Relaxed structures from a DFT study of an adlayer of NO on Mo(110)

They can include metastable forms and reference structures, such as a clean host or a free molecule. Learned potentials proposed many of the starting structures, and made any amorphous part.

A slab (Mo64NO), relaxed in rev-vdW-DF2 with the first 32 atoms held:
66
Lattice="10.9074 0 0 -3.6358 10.2836 0 0 0 25" pbc="T T F"
Mo 0 0 6
Mo 2.727 0 6
Mo 5.454 0 6
Mo 8.181 0 6
Mo -0.909 2.571 6
Mo 1.818 2.571 6
Mo 4.545 2.571 6
Mo 7.272 2.571 6
Mo -1.818 5.142 6
Mo 0.909 5.142 6
Mo 3.636 5.142 6
Mo 6.363 5.142 6
Mo -2.727 7.713 6
Mo 0 7.713 6
Mo 2.727 7.713 6
Mo 5.454 7.713 6
Mo 0.909 1.285 8.226
Mo 3.636 1.285 8.226
Mo 6.363 1.285 8.226
Mo 9.089 1.285 8.226
Mo 0 3.856 8.226
Mo 2.727 3.856 8.226
Mo 5.454 3.856 8.226
Mo 8.181 3.856 8.226
Mo -0.909 6.427 8.226
Mo 1.818 6.427 8.226
Mo 4.545 6.427 8.226
Mo 7.272 6.427 8.226
Mo -1.818 8.998 8.226
Mo 0.909 8.998 8.226
Mo 3.636 8.998 8.226
Mo 6.363 8.998 8.226
Mo 7.236 2.536 10.413
Mo 0.02 7.732 10.433
Mo 2.72 0.007 10.467
Mo 10.905 0.001 10.454
Mo 1.803 2.582 10.467
Mo 4.534 2.568 10.461
Mo 9.981 2.578 10.478
Mo -1.818 5.148 10.465
Mo 0.899 5.148 10.475
Mo 3.639 5.143 10.462
Mo 6.375 5.129 10.48
Mo -2.714 7.705 10.482
Mo 2.735 7.71 10.462
Mo 5.469 7.699 10.464
Mo 1.812 10.277 10.463
Mo 4.547 10.275 10.464
Mo 0.883 1.322 12.608
Mo 3.638 1.288 12.598
Mo 6.345 1.28 12.592
Mo 9.09 1.264 12.586
Mo 5.439 3.848 12.607
Mo 8.118 3.765 12.62
Mo 2.713 3.864 12.602
Mo 1.811 6.446 12.596
Mo 4.584 6.412 12.606
Mo -0.837 6.473 12.643
Mo 0.917 8.998 12.594
Mo 3.639 8.998 12.592
Mo 6.396 8.972 12.607
Mo -1.817 9.056 12.579
Mo 0.037 3.872 12.702
Mo 7.258 6.472 12.698
N -1.553 4.72 13.843
O -2.061 6.051 14.231

A slab (Mo64NO), relaxed in rev-vdW-DF2 with the first 32 atoms held:
66
Lattice="10.9074 0 0 -3.6358 10.2836 0 0 0 25" pbc="T T F"
Mo 0 0 6
Mo 2.727 0 6
Mo 5.454 0 6
Mo 8.181 0 6
Mo -0.909 2.571 6
Mo 1.818 2.571 6
Mo 4.545 2.571 6
Mo 7.272 2.571 6
Mo -1.818 5.142 6
Mo 0.909 5.142 6
Mo 3.636 5.142 6
Mo 6.363 5.142 6
Mo -2.727 7.713 6
Mo 0 7.713 6
Mo 2.727 7.713 6
Mo 5.454 7.713 6
Mo 0.909 1.285 8.226
Mo 3.636 1.285 8.226
Mo 6.363 1.285 8.226
Mo 9.089 1.285 8.226
Mo 0 3.856 8.226
Mo 2.727 3.856 8.226
Mo 5.454 3.856 8.226
Mo 8.181 3.856 8.226
Mo -0.909 6.427 8.226
Mo 1.818 6.427 8.226
Mo 4.545 6.427 8.226
Mo 7.272 6.427 8.226
Mo -1.818 8.998 8.226
Mo 0.909 8.998 8.226
Mo 3.636 8.998 8.226
Mo 6.363 8.998 8.226
Mo 7.292 2.59 10.433
Mo -0.036 7.678 10.413
Mo 0.003 0.001 10.462
Mo 5.454 0.006 10.464
Mo 8.171 0.006 10.476
Mo -0.9 2.568 10.462
Mo 1.834 2.558 10.464
Mo 4.558 2.563 10.482
Mo 0.911 5.133 10.464
Mo 3.634 5.143 10.454
Mo 6.356 5.149 10.467
Mo 9.084 5.135 10.463
Mo 2.71 7.72 10.478
Mo 5.439 7.724 10.467
Mo 8.17 7.71 10.461
Mo -0.897 10.271 10.48
Mo 0.948 1.27 12.606
Mo 6.437 1.332 12.642
Mo 9.083 1.305 12.596
Mo 2.76 3.829 12.607
Mo 0.003 3.856 12.593
Mo 5.455 3.916 12.579
Mo 8.189 3.856 12.594
Mo -0.926 6.422 12.592
Mo 1.818 6.405 12.586
Mo 7.274 6.43 12.599
Mo 4.519 6.464 12.609
Mo 0.846 8.906 12.619
Mo -1.832 8.989 12.607
Mo 6.348 9.006 12.603
Mo 3.622 1.331 12.698
Mo 3.673 9.012 12.703
N 2.082 9.865 13.838
O 5.209 0.911 14.23

A slab (Mo64NO), relaxed in rev-vdW-DF2 with the first 32 atoms held:
66
Lattice="10.9074 0 0 -3.6358 10.2836 0 0 0 25" pbc="T T F"
Mo 0 0 6
Mo 2.727 0 6
Mo 5.454 0 6
Mo 8.181 0 6
Mo -0.909 2.571 6
Mo 1.818 2.571 6
Mo 4.545 2.571 6
Mo 7.272 2.571 6
Mo -1.818 5.142 6
Mo 0.909 5.142 6
Mo 3.636 5.142 6
Mo 6.363 5.142 6
Mo -2.727 7.713 6
Mo 0 7.713 6
Mo 2.727 7.713 6
Mo 5.454 7.713 6
Mo 0.909 1.285 8.226
Mo 3.636 1.285 8.226
Mo 6.363 1.285 8.226
Mo 9.089 1.285 8.226
Mo 0 3.856 8.226
Mo 2.727 3.856 8.226
Mo 5.454 3.856 8.226
Mo 8.181 3.856 8.226
Mo -0.909 6.427 8.226
Mo 1.818 6.427 8.226
Mo 4.545 6.427 8.226
Mo 7.272 6.427 8.226
Mo -1.818 8.998 8.226
Mo 0.909 8.998 8.226
Mo 3.636 8.998 8.226
Mo 6.363 8.998 8.226
Mo 0.933 5.162 10.422
Mo 4.535 10.254 10.422
Mo 2.719 0.006 10.46
Mo 5.453 -0.001 10.465
Mo 10.898 0.005 10.475
Mo 1.809 2.578 10.475
Mo 4.543 2.571 10.458
Mo 7.277 2.559 10.467
Mo 9.985 2.581 10.473
Mo -1.805 5.141 10.467
Mo 3.642 5.141 10.46
Mo 6.374 5.133 10.465
Mo -2.728 7.714 10.458
Mo 0 7.714 10.465
Mo 2.729 7.711 10.466
Mo 5.457 7.708 10.46
Mo 0.99 1.228 12.616
Mo 3.641 1.286 12.604
Mo 6.379 1.275 12.585
Mo 2.722 3.853 12.599
Mo 5.443 3.856 12.602
Mo -0.895 6.417 12.585
Mo 1.817 6.408 12.594
Mo 4.538 6.433 12.598
Mo 7.269 6.437 12.603
Mo -1.817 8.992 12.605
Mo 0.912 8.996 12.592
Mo 3.654 9.005 12.594
Mo 6.364 9.004 12.599
Mo 9.088 1.262 12.652
Mo 0.022 3.866 12.651
Mo 8.074 3.933 12.765
N 9.625 2.836 13.862
O 8.683 3.501 14.646

A slab (Mo64NO), relaxed in rev-vdW-DF2 with the first 32 atoms held:
66
Lattice="10.9074 0 0 -3.6358 10.2836 0 0 0 25" pbc="T T F"
Mo 0 0 6
Mo 2.727 0 6
Mo 5.454 0 6
Mo 8.181 0 6
Mo -0.909 2.571 6
Mo 1.818 2.571 6
Mo 4.545 2.571 6
Mo 7.272 2.571 6
Mo -1.818 5.142 6
Mo 0.909 5.142 6
Mo 3.636 5.142 6
Mo 6.363 5.142 6
Mo -2.727 7.713 6
Mo 0 7.713 6
Mo 2.727 7.713 6
Mo 5.454 7.713 6
Mo 0.909 1.285 8.226
Mo 3.636 1.285 8.226
Mo 6.363 1.285 8.226
Mo 9.089 1.285 8.226
Mo 0 3.856 8.226
Mo 2.727 3.856 8.226
Mo 5.454 3.856 8.226
Mo 8.181 3.856 8.226
Mo -0.909 6.427 8.226
Mo 1.818 6.427 8.226
Mo 4.545 6.427 8.226
Mo 7.272 6.427 8.226
Mo -1.818 8.998 8.226
Mo 0.909 8.998 8.226
Mo 3.636 8.998 8.226
Mo 6.363 8.998 8.226
Mo 2.748 0.046 10.413
Mo 6.352 5.117 10.433
Mo 5.463 0.001 10.464
Mo -0.909 2.568 10.463
Mo 1.818 2.582 10.461
Mo 4.55 2.578 10.463
Mo 7.277 2.565 10.462
Mo 3.627 5.146 10.468
Mo 9.081 5.149 10.476
Mo 0.894 5.153 10.466
Mo -0.011 7.727 10.478
Mo 2.726 7.715 10.454
Mo 5.466 7.703 10.482
Mo 8.176 7.711 10.464
Mo -3.62 10.277 10.48
Mo 4.563 10.273 10.464
Mo 0.913 1.301 12.607
Mo 3.636 1.304 12.592
Mo 6.364 1.284 12.592
Mo 9.119 1.254 12.606
Mo 5.458 3.85 12.595
Mo -0.012 3.868 12.603
Mo 2.726 3.854 12.598
Mo 8.161 3.857 12.596
Mo 7.255 6.348 12.642
Mo 1.775 6.441 12.609
Mo 4.492 6.406 12.579
Mo 0.93 9.005 12.586
Mo 3.673 8.976 12.607
Mo -1.754 9.086 12.618
Mo -0.907 6.386 12.702
Mo 6.316 8.997 12.699
N -2.242 7.604 13.842
O 7.241 7.641 14.233

A slab (Mo64N4O4), relaxed in rev-vdW-DF2 with the first 32 atoms held:
72
Lattice="10.9074 0 0 -3.6358 10.2836 0 0 0 25" pbc="T T F"
Mo 0 0 6
Mo 2.727 0 6
Mo 5.454 0 6
Mo 8.181 0 6
Mo -0.909 2.571 6
Mo 1.818 2.571 6
Mo 4.545 2.571 6
Mo 7.272 2.571 6
Mo -1.818 5.142 6
Mo 0.909 5.142 6
Mo 3.636 5.142 6
Mo 6.363 5.142 6
Mo -2.727 7.713 6
Mo 0 7.713 6
Mo 2.727 7.713 6
Mo 5.454 7.713 6
Mo 0.909 1.285 8.226
Mo 3.636 1.285 8.226
Mo 6.363 1.285 8.226
Mo 9.089 1.285 8.226
Mo 0 3.856 8.226
Mo 2.727 3.856 8.226
Mo 5.454 3.856 8.226
Mo 8.181 3.856 8.226
Mo -0.909 6.427 8.226
Mo 1.818 6.427 8.226
Mo 4.545 6.427 8.226
Mo 7.272 6.427 8.226
Mo -1.818 8.998 8.226
Mo 0.909 8.998 8.226
Mo 3.636 8.998 8.226
Mo 6.363 8.998 8.226
Mo 1.8 2.55 10.393
Mo 7.253 2.549 10.394
Mo -0.018 7.691 10.394
Mo 5.435 7.691 10.394
Mo 5.449 0.002 10.456
Mo 10.903 0.003 10.456
Mo 4.538 2.567 10.498
Mo 9.992 2.567 10.498
Mo 0.911 5.135 10.508
Mo 3.631 5.144 10.455
Mo 6.364 5.135 10.508
Mo 9.085 5.144 10.456
Mo 2.721 7.709 10.498
Mo 8.174 7.709 10.498
Mo -0.908 10.277 10.508
Mo 4.546 10.277 10.508
Mo 2.702 3.761 12.638
Mo 8.156 3.761 12.638
Mo 0.885 8.903 12.636
Mo 6.338 8.903 12.638
Mo 0.94 1.323 12.665
Mo 6.394 1.323 12.665
Mo 3.597 1.351 12.675
Mo 9.051 1.351 12.674
Mo 0.045 3.917 12.663
Mo 5.499 3.918 12.663
Mo -0.877 6.464 12.664
Mo 1.78 6.492 12.674
Mo 4.576 6.465 12.665
Mo 7.233 6.493 12.675
Mo -1.772 9.06 12.662
Mo 3.681 9.059 12.663
N -1.585 4.785 13.861
N 3.869 4.783 13.861
N -3.402 9.924 13.861
N 2.051 9.926 13.862
O -0.316 0.942 14.253
O 5.138 0.943 14.254
O -2.134 6.087 14.254
O 3.32 6.085 14.254

A slab (Mo64N4O4), relaxed in rev-vdW-DF2 with the first 32 atoms held:
72
Lattice="10.9074 0 0 -3.6358 10.2836 0 0 0 25" pbc="T T F"
Mo 0 0 6
Mo 2.727 0 6
Mo 5.454 0 6
Mo 8.181 0 6
Mo -0.909 2.571 6
Mo 1.818 2.571 6
Mo 4.545 2.571 6
Mo 7.272 2.571 6
Mo -1.818 5.142 6
Mo 0.909 5.142 6
Mo 3.636 5.142 6
Mo 6.363 5.142 6
Mo -2.727 7.713 6
Mo 0 7.713 6
Mo 2.727 7.713 6
Mo 5.454 7.713 6
Mo 0.909 1.285 8.226
Mo 3.636 1.285 8.226
Mo 6.363 1.285 8.226
Mo 9.089 1.285 8.226
Mo 0 3.856 8.226
Mo 2.727 3.856 8.226
Mo 5.454 3.856 8.226
Mo 8.181 3.856 8.226
Mo -0.909 6.427 8.226
Mo 1.818 6.427 8.226
Mo 4.545 6.427 8.226
Mo 7.272 6.427 8.226
Mo -1.818 8.998 8.226
Mo 0.909 8.998 8.226
Mo 3.636 8.998 8.226
Mo 6.363 8.998 8.226
Mo 1.804 2.555 10.394
Mo 7.26 2.574 10.373
Mo 0.001 7.71 10.42
Mo 5.432 7.691 10.394
Mo 10.898 0.001 10.452
Mo 4.543 2.564 10.5
Mo 9.994 2.569 10.498
Mo 0.915 5.138 10.507
Mo 3.633 5.139 10.458
Mo 6.367 5.135 10.503
Mo -1.811 5.159 10.453
Mo 2.727 7.709 10.496
Mo 8.175 7.712 10.504
Mo -0.91 10.28 10.502
Mo 1.807 10.277 10.455
Mo 4.543 10.281 10.51
Mo 6.412 1.363 12.633
Mo 2.71 3.774 12.638
Mo 8.16 3.779 12.631
Mo 6.301 8.89 12.64
Mo -1.831 9.048 12.633
Mo 0.957 1.335 12.672
Mo 3.549 1.292 12.671
Mo 9.071 1.345 12.656
Mo 0.056 3.914 12.663
Mo 5.51 3.852 12.689
Mo 4.578 6.421 12.663
Mo -0.858 6.467 12.667
Mo 1.773 6.514 12.689
Mo 7.224 6.485 12.673
Mo 0.925 8.928 12.668
Mo 3.648 9.003 12.661
N 2.212 10.196 13.843
N -1.579 4.801 13.853
N 3.872 4.796 13.859
N -3.417 9.895 13.857
O -0.305 0.935 14.234
O -2.133 6.098 14.251
O 3.322 6.085 14.274
O 0.805 10.249 14.253

A slab (Mo64N4O4), relaxed in rev-vdW-DF2 with the first 32 atoms held:
72
Lattice="10.9074 0 0 -3.6358 10.2836 0 0 0 25" pbc="T T F"
Mo 0 0 6
Mo 2.727 0 6
Mo 5.454 0 6
Mo 8.181 0 6
Mo -0.909 2.571 6
Mo 1.818 2.571 6
Mo 4.545 2.571 6
Mo 7.272 2.571 6
Mo -1.818 5.142 6
Mo 0.909 5.142 6
Mo 3.636 5.142 6
Mo 6.363 5.142 6
Mo -2.727 7.713 6
Mo 0 7.713 6
Mo 2.727 7.713 6
Mo 5.454 7.713 6
Mo 0.909 1.285 8.226
Mo 3.636 1.285 8.226
Mo 6.363 1.285 8.226
Mo 9.089 1.285 8.226
Mo 0 3.856 8.226
Mo 2.727 3.856 8.226
Mo 5.454 3.856 8.226
Mo 8.181 3.856 8.226
Mo -0.909 6.427 8.226
Mo 1.818 6.427 8.226
Mo 4.545 6.427 8.226
Mo 7.272 6.427 8.226
Mo -1.818 8.998 8.226
Mo 0.909 8.998 8.226
Mo 3.636 8.998 8.226
Mo 6.363 8.998 8.226
Mo 8.196 0.015 10.39
Mo 6.343 5.124 10.397
Mo 0.928 5.161 10.396
Mo -0.915 10.259 10.396
Mo 5.451 0.003 10.505
Mo -0.902 2.572 10.452
Mo 1.815 2.57 10.512
Mo 4.544 2.564 10.457
Mo 7.268 2.573 10.498
Mo -1.814 5.142 10.502
Mo 3.63 5.143 10.492
Mo 0.001 7.712 10.492
Mo 2.738 7.717 10.456
Mo 5.454 7.711 10.514
Mo 8.172 7.709 10.452
Mo -3.634 10.282 10.505
Mo 3.572 1.197 12.645
Mo 0.921 1.272 12.637
Mo 8.178 3.852 12.637
Mo 0.055 3.975 12.642
Mo 7.225 6.331 12.637
Mo 3.674 9.078 12.638
Mo 6.449 1.283 12.664
Mo 9.04 1.258 12.668
Mo 2.713 3.849 12.655
Mo 5.425 3.922 12.672
Mo -0.835 6.428 12.668
Mo 1.792 6.427 12.658
Mo 4.585 6.359 12.691
Mo -1.774 9.009 12.661
Mo 0.85 9.015 12.683
Mo 6.327 8.998 12.664
N -2.467 7.322 13.844
N 4.137 2.65 13.852
N 9.75 2.985 13.854
N 2.487 8.08 13.854
O 10.286 1.668 14.235
O 5.551 2.597 14.247
O 3.022 6.788 14.274
O -3.017 8.615 14.254

A slab (Mo64N4O4), relaxed in rev-vdW-DF2 with the first 32 atoms held:
72
Lattice="10.9074 0 0 -3.6358 10.2836 0 0 0 25" pbc="T T F"
Mo 0 0 6
Mo 2.727 0 6
Mo 5.454 0 6
Mo 8.181 0 6
Mo -0.909 2.571 6
Mo 1.818 2.571 6
Mo 4.545 2.571 6
Mo 7.272 2.571 6
Mo -1.818 5.142 6
Mo 0.909 5.142 6
Mo 3.636 5.142 6
Mo 6.363 5.142 6
Mo -2.727 7.713 6
Mo 0 7.713 6
Mo 2.727 7.713 6
Mo 5.454 7.713 6
Mo 0.909 1.285 8.226
Mo 3.636 1.285 8.226
Mo 6.363 1.285 8.226
Mo 9.089 1.285 8.226
Mo 0 3.856 8.226
Mo 2.727 3.856 8.226
Mo 5.454 3.856 8.226
Mo 8.181 3.856 8.226
Mo -0.909 6.427 8.226
Mo 1.818 6.427 8.226
Mo 4.545 6.427 8.226
Mo 7.272 6.427 8.226
Mo -1.818 8.998 8.226
Mo 0.909 8.998 8.226
Mo 3.636 8.998 8.226
Mo 6.363 8.998 8.226
Mo 8.213 0.025 10.433
Mo 7.239 2.546 10.433
Mo 6.395 5.167 10.433
Mo 5.421 7.687 10.433
Mo 0.005 0.017 10.452
Mo -0.908 2.578 10.503
Mo 1.835 2.584 10.458
Mo 4.54 2.554 10.452
Mo 0.891 5.128 10.458
Mo 3.635 5.135 10.503
Mo -1.813 5.159 10.452
Mo -2.726 7.72 10.503
Mo 0.018 7.726 10.458
Mo 2.722 7.696 10.452
Mo -0.927 10.27 10.458
Mo 1.817 10.277 10.503
Mo 0.925 1.324 12.65
Mo 8.152 3.749 12.642
Mo 5.482 3.964 12.642
Mo -0.893 6.465 12.65
Mo 6.334 8.891 12.642
Mo 3.664 9.106 12.642
Mo 3.62 1.247 12.65
Mo 6.399 1.24 12.692
Mo 9.053 1.331 12.692
Mo 2.675 3.771 12.663
Mo 0.052 3.942 12.663
Mo 1.802 6.389 12.65
Mo 4.581 6.382 12.692
Mo 7.235 6.473 12.692
Mo 0.857 8.913 12.663
Mo -1.766 9.083 12.663
N 4.294 2.941 13.855
N -1.567 4.772 13.855
N 2.476 8.083 13.855
N -3.385 9.914 13.855
O -0.317 0.934 14.249
O 4.862 1.637 14.25
O -2.135 6.076 14.249
O 3.044 6.779 14.25

A slab (Mo64N6O6), relaxed in rev-vdW-DF2 with the first 32 atoms held:
76
Lattice="10.9074 0 0 -3.6358 10.2836 0 0 0 25" pbc="T T F"
Mo 0 0 6
Mo 2.727 0 6
Mo 5.454 0 6
Mo 8.181 0 6
Mo -0.909 2.571 6
Mo 1.818 2.571 6
Mo 4.545 2.571 6
Mo 7.272 2.571 6
Mo -1.818 5.142 6
Mo 0.909 5.142 6
Mo 3.636 5.142 6
Mo 6.363 5.142 6
Mo -2.727 7.713 6
Mo 0 7.713 6
Mo 2.727 7.713 6
Mo 5.454 7.713 6
Mo 0.909 1.285 8.226
Mo 3.636 1.285 8.226
Mo 6.363 1.285 8.226
Mo 9.089 1.285 8.226
Mo 0 3.856 8.226
Mo 2.727 3.856 8.226
Mo 5.454 3.856 8.226
Mo 8.181 3.856 8.226
Mo -0.909 6.427 8.226
Mo 1.818 6.427 8.226
Mo 4.545 6.427 8.226
Mo 7.272 6.427 8.226
Mo -1.818 8.998 8.226
Mo 0.909 8.998 8.226
Mo 3.636 8.998 8.226
Mo 6.363 8.998 8.226
Mo 5.474 0.018 10.413
Mo 10.894 0.006 10.402
Mo 4.532 2.543 10.442
Mo 7.301 2.595 10.434
Mo 3.639 5.136 10.399
Mo 0.927 5.163 10.448
Mo -2.718 7.743 10.431
Mo -0.027 7.687 10.404
Mo 4.526 10.262 10.44
Mo 2.733 0.009 10.534
Mo -0.898 2.563 10.495
Mo 1.812 2.574 10.492
Mo 6.347 5.15 10.494
Mo 9.065 5.103 10.482
Mo 2.735 7.73 10.544
Mo 5.459 7.705 10.502
Mo 6.407 1.309 12.577
Mo 9.049 1.267 12.611
Mo 2.727 3.839 12.613
Mo 5.454 3.832 12.579
Mo -0.985 6.429 12.608
Mo 1.861 6.396 12.65
Mo -1.864 9.046 12.65
Mo 6.359 9.007 12.604
Mo 0.064 3.929 12.723
Mo 7.369 6.511 12.741
Mo 0.91 9.012 12.656
Mo 0.865 1.142 12.761
Mo 3.708 1.361 12.76
Mo 8.136 3.798 12.831
Mo 4.386 6.313 12.776
Mo 3.728 9.049 12.84
N -0.346 8.051 13.825
N 2.133 2.149 13.906
N 9.677 2.964 13.89
N 6.832 4.975 13.887
N 4.98 7.835 13.915
N 2.179 9.937 13.856
O 0.247 6.773 14.245
O 5.35 0.94 14.32
O 10.138 1.652 14.306
O 1.627 3.464 14.297
O 5.43 4.962 14.288
O 6.386 7.836 14.289

A slab (Mo64N6O6), relaxed in rev-vdW-DF2 with the first 32 atoms held:
76
Lattice="10.9074 0 0 -3.6358 10.2836 0 0 0 25" pbc="T T F"
Mo 0 0 6
Mo 2.727 0 6
Mo 5.454 0 6
Mo 8.181 0 6
Mo -0.909 2.571 6
Mo 1.818 2.571 6
Mo 4.545 2.571 6
Mo 7.272 2.571 6
Mo -1.818 5.142 6
Mo 0.909 5.142 6
Mo 3.636 5.142 6
Mo 6.363 5.142 6
Mo -2.727 7.713 6
Mo 0 7.713 6
Mo 2.727 7.713 6
Mo 5.454 7.713 6
Mo 0.909 1.285 8.226
Mo 3.636 1.285 8.226
Mo 6.363 1.285 8.226
Mo 9.089 1.285 8.226
Mo 0 3.856 8.226
Mo 2.727 3.856 8.226
Mo 5.454 3.856 8.226
Mo 8.181 3.856 8.226
Mo -0.909 6.427 8.226
Mo 1.818 6.427 8.226
Mo 4.545 6.427 8.226
Mo 7.272 6.427 8.226
Mo -1.818 8.998 8.226
Mo 0.909 8.998 8.226
Mo 3.636 8.998 8.226
Mo 6.363 8.998 8.226
Mo 5.453 0.011 10.448
Mo 10.897 -0.001 10.399
Mo 4.528 2.547 10.439
Mo 7.278 2.594 10.436
Mo 3.644 5.137 10.395
Mo 0.929 5.167 10.441
Mo -2.711 7.736 10.439
Mo -0.004 7.683 10.414
Mo 4.522 10.258 10.446
Mo 2.733 0.017 10.533
Mo -0.901 2.554 10.496
Mo 1.809 2.579 10.499
Mo 6.354 5.148 10.488
Mo 9.055 5.083 10.451
Mo 2.728 7.728 10.535
Mo 5.463 7.706 10.49
Mo 6.36 1.332 12.595
Mo 9.062 1.268 12.579
Mo 5.455 3.818 12.6
Mo 2.742 3.878 12.602
Mo -0.958 6.353 12.598
Mo 6.355 8.985 12.619
Mo -1.816 9.074 12.632
Mo 1.905 6.445 12.67
Mo 7.376 6.517 12.746
Mo 0.847 8.969 12.699
Mo 0.838 1.121 12.767
Mo 3.679 1.374 12.831
Mo 8.147 3.792 12.845
Mo 0.072 3.996 12.76
Mo 4.436 6.354 12.752
Mo 3.714 9.118 12.759
N 5.028 0.194 13.867
N 2.114 2.164 13.894
N 9.699 2.96 13.877
N 6.838 4.974 13.881
N -0.361 7.745 13.882
N 5.01 7.871 13.896
O 6.395 0.171 14.322
O 10.153 1.634 14.28
O 1.652 3.483 14.294
O 5.448 4.979 14.293
O 1.021 7.588 14.284
O 6.414 7.829 14.313

A slab (Mo64N6O6), relaxed in rev-vdW-DF2 with the first 32 atoms held:
76
Lattice="10.9074 0 0 -3.6358 10.2836 0 0 0 25" pbc="T T F"
Mo 0 0 6
Mo 2.727 0 6
Mo 5.454 0 6
Mo 8.181 0 6
Mo -0.909 2.571 6
Mo 1.818 2.571 6
Mo 4.545 2.571 6
Mo 7.272 2.571 6
Mo -1.818 5.142 6
Mo 0.909 5.142 6
Mo 3.636 5.142 6
Mo 6.363 5.142 6
Mo -2.727 7.713 6
Mo 0 7.713 6
Mo 2.727 7.713 6
Mo 5.454 7.713 6
Mo 0.909 1.285 8.226
Mo 3.636 1.285 8.226
Mo 6.363 1.285 8.226
Mo 9.089 1.285 8.226
Mo 0 3.856 8.226
Mo 2.727 3.856 8.226
Mo 5.454 3.856 8.226
Mo 8.181 3.856 8.226
Mo -0.909 6.427 8.226
Mo 1.818 6.427 8.226
Mo 4.545 6.427 8.226
Mo 7.272 6.427 8.226
Mo -1.818 8.998 8.226
Mo 0.909 8.998 8.226
Mo 3.636 8.998 8.226
Mo 6.363 8.998 8.226
Mo 0.016 0.024 10.439
Mo 4.555 2.572 10.399
Mo 7.294 2.596 10.446
Mo 9.999 2.56 10.447
Mo 3.619 5.119 10.439
Mo 0.913 5.171 10.414
Mo -0.02 7.688 10.441
Mo 8.172 7.718 10.395
Mo 4.538 10.262 10.436
Mo 5.445 0.017 10.496
Mo 1.812 2.554 10.533
Mo 6.353 5.149 10.49
Mo 9.088 5.127 10.534
Mo 5.463 7.707 10.489
Mo 2.762 7.772 10.45
Mo -0.9 10.276 10.5
Mo 9.092 1.24 12.595
Mo 6.391 1.303 12.579
Mo 2.725 3.781 12.632
Mo 5.461 3.87 12.619
Mo 1.866 6.502 12.6
Mo -1.833 8.976 12.602
Mo 6.361 9.037 12.601
Mo 0.06 3.884 12.698
Mo 4.439 6.337 12.747
Mo -0.998 6.409 12.67
Mo 0.868 1.197 12.83
Mo 3.707 1.451 12.768
Mo 8.102 3.737 12.758
Mo 7.379 6.5 12.751
Mo 0.837 8.859 12.761
Mo 3.669 9.062 12.845
N 2.432 0.408 13.895
N -0.482 2.376 13.867
N 6.802 4.983 13.895
N 1.262 5.111 13.88
N 4.979 7.88 13.88
N 2.118 9.896 13.877
O 5.302 0.937 14.281
O 9.058 2.4 14.322
O 5.4 5.025 14.314
O -0.119 5.266 14.284
O 6.369 7.875 14.293
O -0.743 9.371 14.295

A slab (Mo64N6O6), relaxed in rev-vdW-DF2 with the first 32 atoms held:
76
Lattice="10.9074 0 0 -3.6358 10.2836 0 0 0 25" pbc="T T F"
Mo 0 0 6
Mo 2.727 0 6
Mo 5.454 0 6
Mo 8.181 0 6
Mo -0.909 2.571 6
Mo 1.818 2.571 6
Mo 4.545 2.571 6
Mo 7.272 2.571 6
Mo -1.818 5.142 6
Mo 0.909 5.142 6
Mo 3.636 5.142 6
Mo 6.363 5.142 6
Mo -2.727 7.713 6
Mo 0 7.713 6
Mo 2.727 7.713 6
Mo 5.454 7.713 6
Mo 0.909 1.285 8.226
Mo 3.636 1.285 8.226
Mo 6.363 1.285 8.226
Mo 9.089 1.285 8.226
Mo 0 3.856 8.226
Mo 2.727 3.856 8.226
Mo 5.454 3.856 8.226
Mo 8.181 3.856 8.226
Mo -0.909 6.427 8.226
Mo 1.818 6.427 8.226
Mo 4.545 6.427 8.226
Mo 7.272 6.427 8.226
Mo -1.818 8.998 8.226
Mo 0.909 8.998 8.226
Mo 3.636 8.998 8.226
Mo 6.363 8.998 8.226
Mo 5.46 0.008 10.44
Mo 10.895 0.006 10.395
Mo 4.528 2.54 10.441
Mo 7.29 2.593 10.429
Mo 3.634 5.136 10.4
Mo 0.929 5.168 10.444
Mo -2.713 7.737 10.432
Mo -0.011 7.691 10.411
Mo 4.527 10.261 10.44
Mo 2.73 0.01 10.524
Mo -0.901 2.558 10.49
Mo 1.807 2.575 10.491
Mo 9.057 5.084 10.45
Mo 6.345 5.152 10.49
Mo 5.46 7.709 10.505
Mo 2.731 7.735 10.555
Mo 6.402 1.316 12.569
Mo 9.042 1.271 12.604
Mo 2.73 3.83 12.612
Mo 5.445 3.844 12.571
Mo -0.984 6.363 12.577
Mo 6.399 9.018 12.606
Mo -1.821 9.086 12.636
Mo 1.878 6.427 12.682
Mo 7.35 6.509 12.735
Mo 0.863 8.961 12.699
Mo 0.868 1.169 12.75
Mo 3.705 1.352 12.764
Mo 8.142 3.795 12.835
Mo 0.064 3.999 12.762
Mo 4.378 6.309 12.776
Mo 3.749 9.073 12.849
N 2.189 9.961 13.838
N 2.12 2.193 13.899
N 9.695 2.969 13.881
N 6.819 4.967 13.878
N -0.474 7.8 13.859
N 4.972 7.844 13.906
O 5.342 0.961 14.297
O 10.161 1.651 14.283
O 1.637 3.502 14.32
O 5.428 4.952 14.299
O 0.89 7.565 14.27
O 6.386 7.83 14.273
